Relaxed surfaces of Mg2SnGeSb4 (I-4)

Miller indices refer to the conventional cell with roughly a = 6.5 Å, c = 12.5 Å. A slab's termination, or an adsorbate's site, needn't be the most stable one. Unless it was free, the lattice is the bulk crystal's, which may come from another functional.

A (110) slab (6 Ge, 12 Mg, 24 Sb and 6 Sn atoms), relaxed in r2SCAN with the first 24 atoms held:
48
Lattice="7.7767 0 0 -3.0697 14.824 0 0 0 28.0963" pbc="T T F"
Sb -0.033 2.807 11.752
Sb 2.32 10.219 11.752
Mg 0 0 11.861
Sn 5.065 3.706 11.861
Mg 2.353 7.412 11.861
Sn -0.358 11.118 11.861
Sb 5.019 6.531 11.969
Sb -0.404 13.943 11.969
Sb 0.973 6.536 14.146
Sb 3.327 13.948 14.146
Ge 3.888 0 14.157
Sb 3.813 2.655 14.167
Mg 1.177 3.706 14.157
Ge -1.535 7.412 14.157
Sb -1.61 10.068 14.167
Mg 3.53 11.118 14.157
Sb 5.032 6.513 16.344
Sb -0.391 13.925 16.344
Sn 0 0 16.453
Mg 5.065 3.706 16.453
Sn 2.353 7.412 16.453
Mg -0.358 11.118 16.453
Sb -0.046 2.825 16.561
Sb 2.307 10.237 16.561
Sb 5.768 6.759 7.007
Sb 2.485 10.163 7.135
Sb 0.276 2.688 7.317
Sn 3.13 7.482 7.486
Mg -0.051 8.999 7.622
Mg 5.7 4.099 7.882
Sn 0.915 0.153 8.419
Sb 1.257 6.511 9.399
Sb -1.702 10.475 9.444
Sb 3.304 13.782 9.398
Sb 3.723 2.916 9.493
Ge 1.198 3.803 9.531
Ge 3.454 11.092 9.507
Mg 3.736 0.065 9.554
Mg 6.156 7.58 9.711
Ge 4.076 11.415 18.101
Mg -1.19 7.87 18.247
Mg 4.275 0.428 18.267
Ge 1.509 4 18.643
Sb 1.304 6.618 18.918
Sb 3.706 13.965 18.93
Sb -1.519 10.542 19.037
Sb 3.992 3.088 19.09
Sb 7.077 2.717 19.317

A (110) slab (6 Ge, 12 Mg, 24 Sb and 6 Sn atoms), relaxed in r2SCAN with the first 24 atoms held:
48
Lattice="7.7767 0 0 -3.0697 14.824 0 0 0 28.0963" pbc="T T F"
Sb -0.033 2.807 11.752
Sb 2.32 10.219 11.752
Mg 0 0 11.861
Sn 5.065 3.706 11.861
Mg 2.353 7.412 11.861
Sn -0.358 11.118 11.861
Sb 5.019 6.531 11.969
Sb -0.404 13.943 11.969
Sb 0.973 6.536 14.146
Sb 3.327 13.948 14.146
Ge 3.888 0 14.157
Sb 3.813 2.655 14.167
Mg 1.177 3.706 14.157
Ge -1.535 7.412 14.157
Sb -1.61 10.068 14.167
Mg 3.53 11.118 14.157
Sb 5.032 6.513 16.344
Sb -0.391 13.925 16.344
Sn 0 0 16.453
Mg 5.065 3.706 16.453
Sn 2.353 7.412 16.453
Mg -0.358 11.118 16.453
Sb -0.046 2.825 16.561
Sb 2.307 10.237 16.561
Sb 5.77 6.788 7
Sb 2.479 10.155 7.139
Sn 3.046 7.411 7.294
Sb 0.262 2.686 7.354
Mg -0.065 9.01 7.592
Mg 5.699 4.141 7.873
Sn 0.922 0.15 8.44
Sb 1.277 6.525 9.402
Sb 3.313 13.76 9.391
Sb 3.724 2.932 9.488
Ge 1.201 3.829 9.545
Sb -1.708 10.442 9.461
Ge 3.454 11.066 9.496
Mg 3.759 0.075 9.56
Mg 6.188 7.54 9.699
Ge 4.073 11.39 18.118
Mg -1.188 7.871 18.241
Mg 4.28 0.396 18.268
Ge 1.517 4.012 18.633
Sb 1.307 6.627 18.924
Sb 3.704 13.936 18.923
Sb -1.513 10.54 19.046
Sb 3.997 3.059 19.087
Sb 7.077 2.718 19.317

A (101) slab (6 Ge, 12 Mg, 24 Sb and 6 Sn atoms), relaxed in r2SCAN with the first 24 atoms held:
48
Lattice="7.7767 0 0 -2.3535 11.802 0 0 0 31.6238" pbc="T T F"
Mg 3.888 5.36 12.104
Mg -1.177 11.261 12.104
Sb -0.046 1.884 12.928
Sb 2.666 7.785 12.928
Mg 5.065 1.246 13.546
Mg 0 7.147 13.546
Sb 3.685 3.574 14.299
Sb -1.38 9.475 14.299
Ge 1.177 3.033 14.988
Ge 3.888 8.934 14.988
Sb -0.033 5.3 15.662
Sb 2.678 11.201 15.662
Sn 5.065 4.82 16.43
Sn 0 10.721 16.43
Sb 1.101 1.374 17.061
Sb 3.813 7.275 17.061
Mg 6.242 0.705 17.872
Mg 1.177 6.606 17.872
Sb 5.019 3.13 18.696
Sb -0.046 9.031 18.696
Mg 2.353 2.492 19.314
Mg 5.065 8.393 19.314
Sb 0.973 4.82 20.067
Sb 3.685 10.721 20.067
Sb 0.64 11.692 7.365
Sb 1.033 8.921 8.222
Mg 0.338 0.309 8.257
Sb 6.289 2.55 8.494
Mg 5.206 5.27 8.79
Ge -1.408 7.783 8.885
Ge 3.886 1.55 9.314
Sb 2.751 3.966 9.714
Sb 5.203 9.948 9.938
Sn 2.524 9.482 10.637
Sn 0.05 3.665 10.691
Sb -1.191 6.197 11.207
Sb 3.802 0.101 11.474
Ge 6.303 4.212 20.773
Ge 1.21 10.154 20.781
Sb 5.034 6.457 21.386
Sb 2.091 0.532 21.552
Sn 7.055 0.092 22.364
Sn 2.444 5.651 22.428
Mg 3.454 2.718 22.776
Sb 1.512 8.482 22.936
Sb 6.27 2.791 23.032
Mg -1.658 8.34 23.189
Sb 3.849 9.83 24.246

A (123) slab (5 Ge, 10 Mg, 20 Sb and 5 Sn atoms), relaxed in r2SCAN with the first 15 atoms held:
40
Lattice="7.7767 0 0 -2.7116 14.266 0 0 0 26.0736" pbc="T T F"
Sb -0.325 6.698 10.982
Mg 2.353 1.925 11.335
Sb 3.606 4.405 11.756
Ge 3.53 13.974 11.932
Sb -0.312 2.05 12.214
Sn -0.358 11.757 12.528
Sb 1.022 14.212 12.774
Mg 3.53 9.54 13.125
Sb 4.74 12.095 13.368
Mg -0.358 7.323 13.721
Sb 0.894 9.802 14.142
Ge 3.53 5.105 14.318
Sb 4.753 7.447 14.6
Sn -0.358 2.888 14.914
Sb 1.022 5.343 15.16
Sb 2.923 5.243 7.625
Sb 5.616 4.208 7.815
Sn 4.992 1.541 8.143
Sb 2.262 1.277 8.488
Ge 1.074 3.604 8.528
Ge -1.48 8.35 9.134
Mg -1.593 13.097 9.06
Sb 3.464 13.496 9.297
Mg 2.328 10.883 9.473
Sb -0.392 10.768 9.812
Sn 2.399 6.443 10.228
Sb 3.93 8.822 10.4
Mg 6.228 4.166 10.698
Sb 1.736 13.502 15.604
Sb 4.734 3.313 15.788
Mg 4.665 13.38 15.887
Mg 2.803 1.314 16.376
Ge 0.753 11.095 16.37
Mg 5.547 5.612 17.026
Sb 0.231 1.455 17.219
Sn 4.725 8.815 17.22
Sb -1.729 11.301 17.249
Mg 0.586 7.333 17.485
Sb 2.143 9.631 18.16
Sb 6.054 7.19 19.116

A (213) slab (5 Ge, 10 Mg, 20 Sb and 5 Sn atoms), relaxed in r2SCAN with the first 15 atoms held:
40
Lattice="7.7767 0 0 2.7116 14.266 0 0 0 25.8791" pbc="T T F"
Ge 3.888 11.086 10.965
Sb 3.813 1.538 11.146
Sn 7.777 13.303 11.562
Sb 7.731 3.805 11.932
Mg 1.177 1.254 12.158
Sb 3.685 5.906 12.503
Mg 5.065 3.472 12.754
Sb 7.743 8.035 13.051
Ge 1.177 5.689 13.351
Sb 3.813 10.407 13.532
Sn 5.065 7.906 13.947
Sb 7.731 12.674 14.318
Mg 8.953 10.123 14.544
Sb 0.973 0.509 14.888
Mg 5.065 12.341 15.14
Sb 2.656 1.228 6.801
Sb 6.214 3.334 7.634
Mg 7.982 1.218 8.204
Sb 2.746 5.107 8.481
Ge 3.831 2.709 8.66
Sb 3.217 9.673 8.874
Mg 5.565 13.868 8.937
Sn 7.851 4.914 9.395
Mg 8.392 9.558 9.617
Mg 3.867 7.235 10.032
Sb 6.357 11.462 10.006
Sb 6.788 7.441 10.282
Sb 2.685 13.527 10.54
Sb 4.794 2.664 15.449
Ge 6.167 0.386 15.674
Sb 1.223 4.821 15.901
Mg 6.278 4.877 16.335
Sn 2.262 2.248 16.837
Mg 2.469 7.066 16.813
Sb 5.2 7.528 16.787
Sn 2.619 11.912 17.186
Sb 9.022 9.436 17.385
Ge 6.486 9.715 17.653
Sb 5.856 12.198 18.006
Sb 8.376 13.656 18.174

A (213) slab (5 Ge, 10 Mg, 20 Sb and 5 Sn atoms), relaxed in r2SCAN with the first 15 atoms held:
40
Lattice="7.7767 0 0 2.7116 14.266 0 0 0 25.8791" pbc="T T F"
Ge 3.888 11.086 10.965
Sb 3.813 1.538 11.146
Sn 7.777 13.303 11.562
Sb 7.731 3.805 11.932
Mg 1.177 1.254 12.158
Sb 3.685 5.906 12.503
Mg 5.065 3.472 12.754
Sb 7.743 8.035 13.051
Ge 1.177 5.689 13.351
Sb 3.813 10.407 13.532
Sn 5.065 7.906 13.947
Sb 7.731 12.674 14.318
Mg 8.953 10.123 14.544
Sb 0.973 0.509 14.888
Mg 5.065 12.341 15.14
Sb 2.627 1.26 6.811
Sb 6.202 3.353 7.624
Mg 7.946 1.225 8.215
Sb 2.717 5.114 8.422
Ge 3.825 2.729 8.666
Sb 3.209 9.67 8.875
Mg 5.526 13.908 8.969
Sn 7.84 4.921 9.395
Mg 8.375 9.565 9.6
Mg 3.845 7.213 10.021
Sb 6.347 11.482 9.982
Sb 6.774 7.448 10.283
Sb 2.683 13.524 10.541
Sb 4.784 2.673 15.44
Ge 6.158 0.4 15.671
Sb 1.209 4.811 15.896
Mg 6.268 4.877 16.334
Sn 2.258 2.25 16.831
Mg 2.442 7.054 16.815
Sb 5.174 7.516 16.783
Sn 2.585 11.903 17.101
Sb 9.003 9.422 17.391
Ge 6.47 9.71 17.609
Sb 5.825 12.174 18.033
Sb 8.363 13.637 18.151

A (211) slab (4 Ge, 8 Mg, 16 Sb and 4 Sn atoms), relaxed in r2SCAN with the first 13 atoms held:
32
Lattice="7.7767 0 0 -0.3581 12.029 0 0 0 26.3455" pbc="T T F"
Sb 6.317 3.516 11.108
Sn 7.419 10.276 11.404
Sb 4.74 11.148 11.647
Ge 6.242 5.974 12.112
Sb 3.734 6.788 12.436
Mg 5.065 1.672 12.819
Sb 2.4 2.445 13.256
Mg 3.53 9.399 13.526
Sb 0.894 10.366 13.938
Sn 2.353 5.098 14.234
Sb 7.452 5.97 14.477
Ge 1.177 0.796 14.941
Sb 6.445 1.609 15.265
Sb 4.83 0.527 7.464
Mg 6.608 10.877 8.081
Sb 2.237 4.148 8.371
Sb 4.981 8.419 8.461
Sn 4.574 2.926 8.985
Ge 3.693 10.767 9.303
Sb 1.131 11.695 9.457
Mg 3.16 6.388 9.71
Sb 7.178 7.666 10.211
Mg 1.291 2.537 10.61
Mg 7.344 8.544 15.704
Mg 5.834 4.206 15.909
Sb 4.652 9.396 16.15
Sb 3.306 4.925 16.902
Ge 3.03 7.546 17.04
Sb 2.424 1.15 17.273
Sn 5.17 0.118 17.411
Mg 1.96 10.458 17.455
Sb 0.845 8.084 18.223

A (114) slab (4 Ge, 8 Mg, 16 Sb and 4 Sn atoms), relaxed in r2SCAN with the first 16 atoms held:
32
Lattice="9.1842 0 0 4.5921 11.1238 0 0 0 23.5575" pbc="T T F"
Sb 11.469 6.251 9.751
Mg 2.296 3.416 9.863
Ge 6.888 3.416 9.863
Sb 6.899 6.072 9.873
Sn 4.592 7.082 11.159
Mg 9.184 7.082 11.159
Sb 4.701 9.907 11.203
Sb 9.076 9.889 11.216
Sb 6.877 2.46 12.342
Sb 2.307 2.281 12.464
Ge 6.888 10.748 12.454
Mg 11.48 10.748 12.454
Mg 4.592 3.291 13.749
Sn 9.184 3.291 13.749
Sb 4.484 6.097 13.807
Sb 9.293 6.115 13.794
Sb 6.835 10.392 6.838
Sb 11.213 9.965 7.146
Ge 3.261 7.899 7.93
Mg 6.042 7.897 7.855
Mg 4.513 10.66 8.412
Sb 4.726 2.654 8.454
Sn 8.937 10.964 8.601
Sb 9.068 2.154 9.377
Mg 6.902 7.186 14.605
Sb 11.727 9.313 14.97
Sb 6.993 9.977 15.03
Ge 11.474 6.636 15.357
Sn 9.615 10.945 15.609
Mg 13.699 11.123 15.801
Sb 5.568 2.423 16.342
Sb 8.409 2.59 16.442

A (312) slab (6 Ge, 12 Mg, 24 Sb and 6 Sn atoms), relaxed in r2SCAN with the first 16 atoms held:
48
Lattice="7.7767 0 0 -3.0697 17.4385 0 0 0 24.6416" pbc="T T F"
Mg 1.177 1.941 11.064
Mg 2.353 6.301 11.064
Ge 3.53 10.66 11.064
Sn 4.707 15.02 11.064
Sb 2.029 15.841 11.445
Sb 1.022 11.41 11.515
Sb 6.317 2.828 11.626
Sb -0.312 6.993 11.62
Mg 5.065 0.732 13.015
Ge 6.242 5.092 13.015
Sn -0.358 9.451 13.015
Mg 0.819 13.811 13.015
Sb 4.74 10.272 13.397
Sb 3.734 5.842 13.467
Sb 2.4 1.424 13.572
Sb -1.818 14.698 13.578
Sb 0.714 14.662 6.963
Sn 2.089 8.468 7.43
Sb 4.711 1.057 7.521
Sb 6.398 5.529 7.496
Mg 7.208 0.041 7.865
Ge 1.114 5.858 8.08
Mg 2.081 12.623 8.171
Mg -0.951 12.835 8.214
Sb 0.296 10.353 8.841
Ge 0.917 16.341 9.012
Sn 5.184 3.464 9.097
Mg -1.353 7.88 9.202
Sb 2.358 3.962 9.349
Sb 4.448 12.635 9.551
Sb -1.618 16.984 9.606
Sb 3.748 8.402 9.739
Mg 4.998 12.524 15.023
Ge -1.937 16.953 14.997
Sn 2.504 3.868 15.055
Mg 3.511 8.13 15.179
Sb -0.169 4.849 15.294
Sb 2.363 13.354 15.281
Sb 6.371 0.273 15.465
Sb 0.761 9.271 15.631
Ge 0.446 11.884 16.115
Mg 5.901 2.919 16.425
Mg -1.107 7.24 16.531
Sn 2.208 15.572 17.113
Sb -0.7 15.957 17.225
Sb -1.361 13.163 17.435
Sb 3.66 4.194 17.618
Sb 4.193 7.021 17.704

A (121) slab (4 Ge, 8 Mg, 16 Sb and 4 Sn atoms), relaxed in r2SCAN with the first 12 atoms held:
32
Lattice="7.7767 0 0 0.3581 12.029 0 0 0 25.2751" pbc="T T F"
Sb 5.377 6.034 10.805
Mg 2.712 5.178 11.041
Sb 4.171 10.455 11.358
Mg 1.535 9.48 11.749
Sb 2.678 2.542 12.013
Sn 7.777 1.753 12.456
Sb 1.331 6.86 12.819
Ge 6.6 6.055 13.163
Sb 8.089 11.213 13.635
Mg 5.423 10.357 13.871
Sb 6.525 3.605 14.187
Mg 3.888 2.63 14.578
Sb 3.812 9.286 7.293
Sb 3.129 0.136 7.672
Sb 1.922 5.3 8.212
Ge 1.8 7.831 8.269
Mg 0.509 0.09 8.655
Sb 7.914 9.513 9.221
Mg 7.254 4.53 9.395
Sn 5.311 8.618 9.652
Sb 6.444 1.787 9.917
Ge 3.885 0.787 10.213
Sb 5.221 7.683 14.726
Sn 2.595 6.763 15.408
Sb 4.112 12 15.683
Ge 1.538 11.34 16.007
Mg 0.566 3.111 16.349
Mg 7.097 8.239 16.605
Sb 3.005 4.315 16.717
Sb 1.863 8.925 17.218
Sb 7.692 0.804 17.824
Sn 4.878 1.296 17.906

A (105) slab (5 Ge, 10 Mg, 20 Sb and 5 Sn atoms), relaxed in r2SCAN with the first 17 atoms held:
40
Lattice="6.4942 0 0 -3.2471 17.4063 0 0 0 27.5186" pbc="T T F"
Sb 1.539 11.574 11.468
Ge 0 6.423 11.843
Sb 1.555 1.258 12.224
Sn 3.247 13.612 12.429
Sb -1.539 8.417 12.688
Mg 3.247 3.394 13.014
Sb 1.692 15.793 13.334
Mg 0 10.583 13.599
Sb 1.539 5.516 13.809
Ge 0 0.366 14.185
Sb -1.692 12.607 14.566
Sn 3.247 7.555 14.77
Sb 4.955 2.359 15.03
Mg 0 14.743 15.356
Sb 1.692 9.736 15.675
Mg 0 4.526 15.941
Sb -1.708 16.865 16.151
Sb 1.706 3.03 8.092
Sb 4.871 0.28 8.829
Ge 2.249 0.668 8.995
Mg 2.655 5.351 9.406
Sb 0.922 7.494 9.603
Sn -0.21 2.463 10.073
Sb -1.432 14.323 10.325
Mg -3.056 16.577 10.602
Ge -0.916 11.766 10.657
Sb 4.769 4.588 11.049
Mg 2.746 9 11.027
Mg 0.162 16.565 11.131
Ge 3.267 11.69 16.544
Sb 4.433 6.204 16.962
Sn 3.194 1.61 17.127
Sb 1.926 13.842 17.239
Mg -0.559 8.823 17.325
Sb 2.331 4.328 17.867
Mg 3.133 16.188 18.372
Sb -1.909 10.91 18.712
Sn -0.36 13.3 18.699
Sb 4.164 0.208 19.451
Sb -1.026 15.619 20.027
